Relaxed point defects in Ta2V3Si (P63/mmc)

Each is one defect in a periodic cell, named by the atoms that it adds and removes. Nearby atoms may have rearranged, and its site needn't be the most stable one. Unless it was free, the lattice is the bulk crystal's, which may come from another functional.

Cu in place of one Ta atom (CuSi8Ta15V24), relaxed in r2SCAN:
48
Lattice="-4.9148 0 8.3495 -4.9148 0 -8.3495 4.9148 -8.5126 0" pbc="T T T"
V -1.251 -7.785 -6.27
V -2.453 -5.702 -6.271
V -3.711 -3.532 -6.25
V -4.915 -1.448 -6.25
Ta 0 -5.671 -4.69
Ta -2.458 -1.424 -4.694
Si 0 -8.504 -4.175
Si -2.454 -4.264 -4.176
Ta -2.462 -7.084 -3.663
Ta -4.915 -2.85 -3.65
V 0 -7.058 -2.089
V -3.716 -4.981 -2.061
V -1.208 -5.006 -2.099
V 1.208 -5.006 -2.099
V -2.481 -2.803 -2.095
V -6.174 -0.726 -2.083
V -3.656 -0.726 -2.083
V -1.274 -0.706 -2.098
Ta -2.48 -7.083 -0.517
Ta 2.48 -7.083 -0.517
Ta -4.915 -2.862 -0.508
Ta 0 -2.835 -0.526
Si 0 -8.512 0.009
Si -2.366 -4.205 -0.014
Si 2.366 -4.205 -0.014
Si 0 -0.101 -0.016
Ta 0 -5.682 0.509
Ta -7.369 -1.417 0.514
Ta -2.461 -1.417 0.514
Cu -4.915 -5.675 0.56
V -3.664 -7.785 2.08
V -1.281 -7.774 2.093
V 1.281 -7.774 2.093
V -2.462 -5.702 2.078
V -6.119 -3.534 2.081
V -3.71 -3.534 2.081
V -1.203 -3.532 2.099
V -4.915 -1.479 2.095
Ta 0 -5.672 3.651
Ta -2.457 -1.424 3.656
Si 0 -8.508 4.164
Si -2.461 -4.264 4.174
Ta -2.452 -7.084 4.686
Ta -4.915 -2.844 4.691
V 0 -7.061 6.281
V -1.199 -4.981 6.288
V -2.434 -2.803 6.255
V -3.641 -0.706 6.251

Cu in place of one V atom (CuSi8Ta16V23), relaxed in r2SCAN:
48
Lattice="-4.9148 0 8.3495 -4.9148 0 -8.3495 4.9148 -8.5126 0" pbc="T T T"
V -1.235 -7.782 -6.262
V -2.457 -5.728 -6.262
V -3.72 -3.538 -6.262
V -4.921 -1.46 -6.262
Ta 0.008 -5.676 -4.698
Ta -2.457 -1.429 -4.693
Si -2.457 -4.275 -4.171
Si -4.904 -0.004 -4.178
Ta -2.457 -7.091 -3.668
Ta -4.923 -2.848 -3.66
V 0 -7.062 -2.087
V -3.716 -4.99 -2.075
V -1.199 -4.99 -2.075
V 1.199 -4.99 -2.1
V -2.457 -2.79 -2.11
V -6.174 -0.722 -2.087
V -3.656 -0.722 -2.088
V -1.259 -0.722 -2.088
Ta -2.457 -7.087 -0.515
Ta 2.457 -7.091 -0.507
Ta -4.906 -2.848 -0.515
Ta -0.008 -2.848 -0.515
Si 2.457 -4.275 -0.004
Si -2.457 -4.227 0.004
Si -9.819 -0.004 0.003
Si -4.925 -0.004 0.003
Ta -4.907 -5.676 0.524
Ta -0.008 -5.676 0.524
Ta -7.372 -1.429 0.518
Ta -2.457 -1.412 0.515
V -3.629 -7.843 2.087
V -1.286 -7.843 2.087
V 1.235 -7.782 2.087
Cu -2.457 -5.666 2.087
V -6.11 -3.538 2.087
V -3.711 -3.466 2.087
V -1.204 -3.466 2.087
V -4.909 -1.46 2.087
Ta -0.008 -5.676 3.651
Ta -2.457 -1.412 3.66
Si -2.457 -4.227 4.17
Si -4.925 -0.004 4.171
Ta -2.457 -7.087 4.69
Ta -4.906 -2.848 4.69
V -1.199 -4.99 6.25
V 0 -7.062 6.262
V -2.457 -2.79 6.284
V -3.656 -0.722 6.263

Cu in place of one Si atom (CuSi7Ta16V24), relaxed in r2SCAN:
48
Lattice="-4.9148 0 8.3495 -4.9148 0 -8.3495 4.9148 -8.5126 0" pbc="T T T"
V -2.422 -5.717 -6.262
V -3.706 -3.489 -6.256
V -1.244 -7.795 -6.249
V -4.915 -1.442 -6.245
Ta 0 -5.678 -4.681
Ta -2.458 -1.416 -4.682
Si -2.472 -4.256 -4.175
Si -4.915 -0.008 -4.145
Ta -2.458 -7.096 -3.668
Ta -4.915 -2.837 -3.64
V 0 -7.054 -2.084
V -3.706 -5.024 -2.093
V -1.201 -4.983 -2.093
V 1.201 -4.983 -2.093
V -2.422 -2.796 -2.087
V -6.203 -0.705 -2.078
V -3.627 -0.705 -2.078
V -1.244 -0.718 -2.101
Ta -2.442 -7.082 -0.503
Ta 2.442 -7.082 -0.503
Ta 0 -2.857 -0.505
Ta -4.915 -2.843 -0.53
Si -2.457 -4.256 0
Si 2.457 -4.256 0
Si -4.915 0 0
Cu 0 0 0
Ta -4.915 -5.655 0.505
Ta 0 -5.67 0.53
Ta -7.357 -1.431 0.503
Ta -2.473 -1.431 0.503
V -3.671 -7.795 2.101
V -1.288 -7.808 2.078
V 1.288 -7.808 2.078
V -2.493 -5.717 2.087
V -6.115 -3.53 2.093
V -3.714 -3.53 2.093
V -1.208 -3.489 2.093
V -4.915 -1.458 2.084
Ta 0 -5.675 3.64
Ta -2.457 -1.416 3.668
Si 0 -8.504 4.145
Si -2.443 -4.256 4.175
Ta -2.457 -7.096 4.682
Ta -4.915 -2.835 4.681
V 0 -7.071 6.245
V -3.671 -0.718 6.249
V -1.208 -5.024 6.256
V -2.493 -2.796 6.262
